Relaxed crystal structures

Fe2O(AsO4) (I41md), relaxed in r2SCAN+U:
{"group": "I4_1md", "cell": {"a": 5.542, "c": 12.697}, "sites": [["Fe", "8b", 0, 0.2392, 0.125], ["As", "4a", 0, 0, 0.5048], ["O", "4a", 0, 0, 1.0008], ["O", "8b", 0, 0.2513, 0.4313], ["O", "8b", 0, 0.2454, 0.8258]]}
